Relaxed structures: Ba2V5O9

In Ba2V5O9, one O atom in 18 (site 4 of 4) was replaced by N, P or S. All runs used one cell of 32 atoms, in which the atoms and the lattice relaxed.

Ba2V5O9 (P4/mmm), relaxed in r2SCAN:
{"group": "P4/mmm", "cell": {"a": 3.921, "c": 11.719}, "sites": [["Ba", "2g", 0, 0, 0.1673], ["O", "1b", 0, 0, 0.5], ["O", "2f", 0, 0.5, 0], ["O", "2h", 0.5, 0.5, 0.1637], ["O", "4i", 0, 0.5, 0.3369], ["V", "1c", 0.5, 0.5, 0], ["V", "2e", 0, 0.5, 0.5], ["V", "2h", 0.5, 0.5, 0.3385]]}

Ba2V5O9 (P4/mmm), relaxed in PBEsol:
{"group": "P4/mmm", "cell": {"a": 3.895, "c": 11.655}, "sites": [["Ba", "2g", 0, 0, 0.1673], ["O", "1b", 0, 0, 0.5], ["O", "2f", 0, 0.5, 0], ["O", "2h", 0.5, 0.5, 0.1649], ["O", "4i", 0, 0.5, 0.3363], ["V", "1c", 0.5, 0.5, 0], ["V", "2e", 0, 0.5, 0.5], ["V", "2h", 0.5, 0.5, 0.3366]]}

Ba2V5O9 (P4/mmm), relaxed in r2SCAN+rVV10:
{"group": "P4/mmm", "cell": {"a": 3.911, "c": 11.682}, "sites": [["Ba", "2h", 0.5, 0.5, 0.1674], ["O", "1d", 0.5, 0.5, 0.5], ["O", "2f", 0, 0.5, 0], ["O", "2g", 0, 0, 0.1638], ["O", "4i", 0, 0.5, 0.3365], ["V", "1a", 0, 0, 0], ["V", "2e", 0, 0.5, 0.5], ["V", "2g", 0, 0, 0.3383]]}

Ba2V5O9 (P4/mmm), relaxed in HSE06:
{"group": "P4/mmm", "cell": {"a": 3.903, "c": 11.653}, "sites": [["Ba", "2g", 0, 0, 0.1668], ["O", "1b", 0, 0, 0.5], ["O", "2f", 0, 0.5, 0], ["O", "2h", 0.5, 0.5, 0.1599], ["O", "4i", 0, 0.5, 0.3369], ["V", "1c", 0.5, 0.5, 0], ["V", "2e", 0, 0.5, 0.5], ["V", "2h", 0.5, 0.5, 0.3434]]}

N substituting for O (site 4 of 4) in Ba2V5O9 (P4/mmm), 1 in 18, relaxed in r2SCAN:
32
Lattice="-3.9218 3.9262 0 -3.9218 -3.9262 0 3.9218 0 11.7327" pbc="T T T"
V -5.873 -1.963 -0.001
V -1.97 -1.963 -0.001
O -1.972 -1.963 1.908
O -1.95 1.963 1.908
Ba -3.922 0.027 1.967
Ba 0 -0.027 1.967
V -2.059 -1.963 3.946
V -1.863 1.963 3.946
N -3.922 -1.963 3.96
O -5.883 0 3.958
O -1.961 0 3.958
O -3.922 1.963 3.972
V -3.922 1.963 5.829
O -3.922 0.009 5.886
V -1.961 0 5.868
O 0 -0.009 5.886
V 1.961 0 5.868
V 0 1.963 5.898
V -1.948 -1.963 7.762
O 0 -1.963 7.773
O -1.961 0 7.782
O 1.961 0 7.782
V -1.974 1.963 7.762
O 0 1.963 7.803
O -1.953 -1.963 9.812
Ba -3.922 -0.006 9.766
Ba 0 0.006 9.766
O -1.969 1.963 9.812
O 0 -1.963 11.729
O -1.961 0 11.729
O 1.961 0 11.729
O 0 1.963 11.724

N substituting for O (site 4 of 4) in Ba2V5O9 (P4/mmm), 1 in 18, relaxed in PBEsol:
32
Lattice="-3.8975 3.8996 0 -3.8975 -3.8996 0 3.8975 0 11.6577" pbc="T T T"
V -5.838 -1.95 0.001
V -1.957 -1.95 0.001
O -1.957 -1.95 1.91
O -1.941 1.95 1.91
Ba -3.897 0.023 1.956
Ba 0 -0.023 1.956
N -3.897 -1.95 3.925
V -2.038 -1.95 3.905
O -5.846 0 3.924
O -1.949 0 3.924
O -3.897 1.95 3.931
V -1.859 1.95 3.905
O -3.897 0.008 5.846
V -1.949 0 5.83
O 0 -0.008 5.846
V 1.949 0 5.83
V -3.897 1.95 5.787
V 0 1.95 5.859
V -1.935 -1.95 7.734
O 0 -1.95 7.73
O -1.949 0 7.74
O 1.949 0 7.74
V -1.963 1.95 7.734
O 0 1.95 7.761
O -1.941 -1.95 9.735
Ba -3.897 -0.005 9.706
Ba 0 0.005 9.706
O -1.956 1.95 9.735
O 0 1.95 11.648
O 0 -1.95 11.655
O -1.949 0 11.655
O 1.949 0 11.655

N substituting for O (site 4 of 4) in Ba2V5O9 (P4/mmm), 1 in 18, relaxed in r2SCAN+rVV10:
32
Lattice="-3.9111 3.9157 0 -3.9111 -3.9157 0 3.9111 0 11.6921" pbc="T T T"
V -5.858 -1.958 0
V -1.964 -1.958 0
O -1.964 -1.958 1.904
O -1.947 1.958 1.904
Ba -3.911 0.025 1.963
Ba 0 -0.025 1.963
N -3.911 -1.958 3.944
V -2.047 -1.958 3.932
O -5.867 0 3.939
O -1.956 0 3.939
V -1.864 1.958 3.932
O -3.911 1.958 3.95
V -1.956 0 5.846
V 1.956 0 5.846
V -3.911 1.958 5.811
O -3.911 0.009 5.866
O 0 -0.009 5.866
V 0 1.958 5.874
V -1.944 -1.958 7.737
V -1.967 1.958 7.737
O 0 -1.958 7.75
O -1.956 0 7.759
O 1.956 0 7.759
O 0 1.958 7.78
Ba -3.911 -0.005 9.731
Ba 0 0.005 9.731
O -1.948 -1.958 9.776
O -1.963 1.958 9.776
O 0 -1.958 11.689
O -1.956 0 11.689
O 1.956 0 11.689
O 0 1.958 11.683

N substituting for O (site 4 of 4) in Ba2V5O9 (P4/mmm), 1 in 18, relaxed in HSE06:
32
Lattice="-3.9011 3.9054 0 -3.9011 -3.9054 0 3.9011 0 11.6716" pbc="T T T"
V -5.842 -1.953 0
V -1.96 -1.953 0
O -1.963 -1.953 1.852
O -1.938 1.953 1.852
Ba -3.901 0.026 1.963
Ba 0 -0.026 1.963
N -3.901 -1.953 3.937
O -5.852 0 3.935
O -1.951 0 3.935
V -2.044 -1.953 3.982
O -3.901 1.953 3.957
V -1.858 1.953 3.982
V -5.852 0 5.833
V -1.951 0 5.833
V -3.901 1.953 5.827
V 0 1.953 5.845
O -3.901 0.011 5.858
O 0 -0.011 5.858
V -1.939 -1.953 7.668
O 0 -1.953 7.741
O -1.951 0 7.735
O 1.951 0 7.735
V -1.962 1.953 7.668
O 0 1.953 7.745
Ba -3.901 -0.007 9.72
Ba 0 0.007 9.72
O -1.942 -1.953 9.803
O -1.959 1.953 9.803
O 0 -1.953 11.666
O -1.951 0 11.667
O 1.951 0 11.667
O 0 1.953 11.664

P substituting for O (site 4 of 4) in Ba2V5O9 (P4/mmm), 1 in 18, relaxed in r2SCAN:
32
Lattice="-4.0376 3.9241 0 -4.0376 -3.9241 0 4.0376 0 11.8606" pbc="T T T"
O -4.038 -1.962 0.003
Ba 0 -0.06 1.825
Ba -4.038 0.06 1.825
O -1.925 -1.962 1.866
O -2.113 1.962 1.866
P -4.038 -1.962 3.937
V -1.905 -1.962 3.967
O -6.056 0 4.04
O -2.019 0 4.04
O -4.038 1.962 4.017
V -2.132 1.962 3.967
V 0 -1.962 5.965
O -4.038 0.009 6.013
V -2.019 0 5.961
O 0 -0.009 6.013
V 2.019 0 5.961
V 0 1.962 6.175
V -1.998 -1.962 7.884
O 0 -1.962 7.873
O -2.019 0 7.886
O 2.019 0 7.886
V -2.04 1.962 7.884
O 0 1.962 8.019
O -1.985 -1.962 9.924
Ba -4.038 0.004 9.869
Ba 0 -0.004 9.869
O -2.052 1.962 9.924
V -2.013 -1.962 11.818
O -2.019 0 11.817
O 2.019 0 11.817
V -2.025 1.962 11.818
O 0 1.962 11.759

P substituting for O (site 4 of 4) in Ba2V5O9 (P4/mmm), 1 in 18, relaxed in PBEsol:
32
Lattice="-4.0114 3.8954 0 -4.0114 -3.8954 0 4.0114 0 11.7842" pbc="T T T"
O -4.011 -1.948 0.009
Ba 0 -0.057 1.813
Ba -4.011 0.057 1.813
O -1.91 -1.948 1.881
O -2.102 1.948 1.881
P -4.011 -1.948 3.901
V -1.887 -1.948 3.912
V -2.124 1.948 3.912
O -6.017 0 3.999
O -2.006 0 3.999
O -4.011 1.948 3.983
V 0 -1.948 5.924
V -2.006 0 5.921
V 2.006 0 5.921
O -4.011 0.006 5.964
O 0 -0.006 5.964
V 0 1.948 6.135
O 0 -1.948 7.829
O -2.006 0 7.841
O 2.006 0 7.841
V -1.981 -1.948 7.853
V -2.03 1.948 7.853
O 0 1.948 7.979
O -1.969 -1.948 9.848
Ba -4.011 0.003 9.808
Ba 0 -0.003 9.808
O -2.042 1.948 9.848
V -2.001 -1.948 11.748
O -2.006 0 11.747
O 2.006 0 11.747
V -2.011 1.948 11.748
O 0 1.948 11.684

P substituting for O (site 4 of 4) in Ba2V5O9 (P4/mmm), 1 in 18, relaxed in r2SCAN+rVV10:
32
Lattice="-4.0263 3.9155 0 -4.0263 -3.9155 0 4.0263 0 11.8157" pbc="T T T"
O -4.026 -1.958 0.004
Ba 0 -0.061 1.823
Ba -4.026 0.061 1.823
O -1.922 -1.958 1.864
O -2.105 1.958 1.864
P -4.026 -1.958 3.917
V -1.899 -1.958 3.951
O -6.039 0 4.014
O -2.013 0 4.014
O -4.026 1.958 3.995
V -2.127 1.958 3.951
V 0 -1.958 5.943
V -2.013 0 5.936
V 2.013 0 5.936
O -4.026 0.009 5.989
O 0 -0.009 5.989
V 0 1.958 6.15
O 0 -1.958 7.847
V -1.993 -1.958 7.856
O -2.013 0 7.86
O 2.013 0 7.86
V -2.033 1.958 7.856
O 0 1.958 7.996
Ba -4.026 0.005 9.832
Ba 0 -0.005 9.832
O -1.979 -1.958 9.885
O -2.047 1.958 9.885
O 0 1.958 11.713
V -2.007 -1.958 11.775
O -2.013 0 11.774
O 2.013 0 11.774
V -2.019 1.958 11.775

P substituting for O (site 4 of 4) in Ba2V5O9 (P4/mmm), 1 in 18, relaxed in HSE06:
32
Lattice="-4.0124 3.9025 0 -4.0124 -3.9025 0 4.0124 0 11.8565" pbc="T T T"
O -1.929 -1.951 1.772
Ba 0 -0.068 1.821
Ba -4.012 0.068 1.821
O -2.084 1.951 1.772
P -4.012 -1.951 3.921
O -4.012 1.951 4.038
V -1.886 -1.951 4.113
O -6.019 0 4.065
O -2.006 0 4.065
V -2.126 1.951 4.113
V 0 -1.951 6.001
O -4.012 0.014 6.029
V -2.006 0 5.958
O 0 -0.014 6.029
V 2.006 0 5.958
V 0 1.951 6.139
V -1.995 -1.951 7.83
V -2.017 1.951 7.83
O 0 -1.951 7.881
O -2.006 0 7.876
O 2.006 0 7.876
O 0 1.951 7.984
O -1.978 -1.951 9.944
Ba -4.012 0.002 9.861
Ba 0 -0.002 9.861
O -2.034 1.951 9.944
O 0 1.951 11.741
V -1.996 -1.951 11.801
O 0 -1.951 11.838
O -2.006 0 11.795
O 2.006 0 11.795
V -2.016 1.951 11.801

S substituting for O (site 4 of 4) in Ba2V5O9 (P4/mmm), 1 in 18, relaxed in r2SCAN:
32
Lattice="-4.0306 3.9184 0 -4.0306 -3.9184 0 4.0306 0 11.8521" pbc="T T T"
O -4.031 -1.959 0
Ba 0 -0.05 1.833
Ba -4.031 0.05 1.833
O -1.923 -1.959 1.865
O -2.108 1.959 1.865
S -4.031 -1.959 3.917
V -1.867 -1.959 4.004
O -6.046 0 4.033
O -2.015 0 4.033
O -4.031 1.959 4.008
V -2.163 1.959 4.004
V 0 -1.959 5.983
O -4.031 0.001 6
V -2.015 0 5.953
O 0 -0.001 6
V 2.015 0 5.953
V 0 1.959 6.138
V -2.004 -1.959 7.873
O 0 -1.959 7.871
O -2.015 0 7.877
O 2.015 0 7.877
V -2.027 1.959 7.873
O 0 1.959 7.986
O -1.986 -1.959 9.919
Ba -4.031 0.005 9.864
Ba 0 -0.005 9.864
O -2.044 1.959 9.919
V -2.014 -1.959 11.811
O -2.015 0 11.809
O 2.015 0 11.809
V -2.017 1.959 11.811
O 0 1.959 11.754

S substituting for O (site 4 of 4) in Ba2V5O9 (P4/mmm), 1 in 18, relaxed in PBEsol:
32
Lattice="-3.9998 3.8942 0 -3.9998 -3.8942 0 3.9998 0 11.7695" pbc="T T T"
O -4 -1.947 0.005
Ba -4 0.048 1.82
Ba 0 -0.048 1.82
O -1.903 -1.947 1.884
O -2.097 1.947 1.884
S -4 -1.947 3.881
V -1.856 -1.947 3.938
V -2.144 1.947 3.938
O -6 0 3.995
O -2 0 3.995
O -4 1.947 3.976
V 0 -1.947 5.937
V -2 0 5.911
V 2 0 5.911
O -4 0.002 5.953
O 0 -0.002 5.953
V 0 1.947 6.085
V -1.987 -1.947 7.84
O 0 -1.947 7.825
O -2 0 7.83
O 2 0 7.83
V -2.012 1.947 7.84
O 0 1.947 7.936
O -1.97 -1.947 9.835
Ba -4 0.005 9.795
Ba 0 -0.005 9.795
O -2.03 1.947 9.835
V -1.999 -1.947 11.732
O -2 0 11.732
O 2 0 11.732
V -2 1.947 11.732
O 0 1.947 11.676

S substituting for O (site 4 of 4) in Ba2V5O9 (P4/mmm), 1 in 18, relaxed in r2SCAN+rVV10:
32
Lattice="-4.0174 3.9102 0 -4.0174 -3.9102 0 4.0174 0 11.81" pbc="T T T"
O -4.017 -1.955 -0.001
Ba 0 -0.051 1.828
Ba -4.017 0.051 1.828
O -1.919 -1.955 1.863
O -2.099 1.955 1.863
S -4.017 -1.955 3.9
V -1.862 -1.955 3.989
O -6.026 0 4.015
O -2.009 0 4.015
O -4.017 1.955 3.99
V -2.156 1.955 3.989
V -2.009 0 5.932
V 2.009 0 5.932
V 0 -1.955 5.96
O -4.017 0.004 5.979
O 0 -0.004 5.979
V 0 1.955 6.113
V -1.997 -1.955 7.848
O 0 -1.955 7.849
V -2.02 1.955 7.848
O -2.009 0 7.853
O 2.009 0 7.853
O 0 1.955 7.961
Ba -4.017 0.006 9.829
Ba 0 -0.006 9.829
O -1.981 -1.955 9.879
O -2.037 1.955 9.879
O 0 1.955 11.713
V -2.007 -1.955 11.768
O -2.009 0 11.766
O 2.009 0 11.766
V -2.011 1.955 11.768

S substituting for O (site 4 of 4) in Ba2V5O9 (P4/mmm), 1 in 18, relaxed in HSE06 (doubtful: this method may have relaxed the cell to another structure than the given one):
32
Lattice="-3.9902 3.8704 0 -3.9902 -3.8704 0 3.9902 0 12.355" pbc="T T T"
O -1.949 -1.935 1.592
O -2.041 1.935 1.592
Ba -3.99 0.037 1.784
Ba 0 -0.037 1.784
S -3.99 -1.935 4.048
O -5.985 0 4.446
O -1.995 0 4.446
O -3.99 1.935 4.36
V -1.843 -1.935 4.621
V -2.147 1.935 4.621
V -1.995 0 6.327
V 1.995 0 6.327
V 0 -1.935 6.362
O -3.99 -0.005 6.355
O 0 0.005 6.355
V 0 1.935 6.394
V -1.998 -1.935 8.187
O 0 -1.935 8.23
O -1.995 0 8.239
O 1.995 0 8.239
V -1.992 1.935 8.187
O 0 1.935 8.257
Ba -3.99 0.003 10.227
Ba 0 -0.003 10.227
O -1.987 -1.935 10.262
O -2.003 1.935 10.262
O 0 1.935 12.14
V -1.995 -1.935 12.178
O 0 -1.935 12.196
O -1.995 0 12.16
O 1.995 0 12.16
V -1.995 1.935 12.178
